Relaxed point defects in YAl3O6 (C2/c)

Each is one defect in a periodic cell, named by the atoms that it adds and removes. Nearby atoms may have rearranged, and its site needn't be the most stable one. Unless it was free, the lattice is the bulk crystal's, which may come from another functional.

One interstitial H atom (Al12HO24Y4, net moment 1 μB), relaxed in r2SCAN with the lattice free:
41
Lattice="2.9697 -4.2795 5.4817 2.9614 4.2724 5.4806 2.0712 -0.0046 20.7696" pbc="T T T"
O 2.065 -1.971 4.555
O 2.212 0.756 4.785
Y 2.489 -2.721 6.716
Al 2.439 0.713 6.715
O 1.262 -0.757 7.21
O 3.313 4.024 8.266
O 2.778 0.746 8.646
O 2.982 -1.939 8.852
Al 1.567 -0.74 9.165
Al 4.4 0.837 9.331
Al 3.555 -3.4 9.599
O 4.638 -0.283 10.672
O 1.814 -0.756 11.101
Al 3.431 -0.874 11.786
O 4.033 -2.338 12.508
O 3.677 0.262 13.105
Al 2.485 0.844 14.247
Y 4.515 -1.57 14.645
O 3.194 2.294 14.894
O 2.745 -0.357 15.53
O 5.318 0.276 16.197
O 4.95 -2.324 16.791
Y 3.503 1.56 17.077
Al 5.553 -0.866 17.523
O 4.357 -0.298 18.654
O 3.959 2.306 19.234
Al 4.599 0.861 19.962
O 6.223 0.744 20.642
O 3.397 0.284 21.094
H 4.341 -2.747 21.605
Al 4.482 3.389 22.144
Al 3.633 -0.815 22.444
Al 6.513 0.737 22.575
O 5.099 1.934 22.876
O 5.258 -0.747 23.105
O 4.712 -4.077 23.525
O 6.785 0.761 24.528
Al 5.541 -0.754 25.031
Y 5.508 2.719 24.992
O 5.822 -0.748 26.959
O 5.846 2.02 27.223
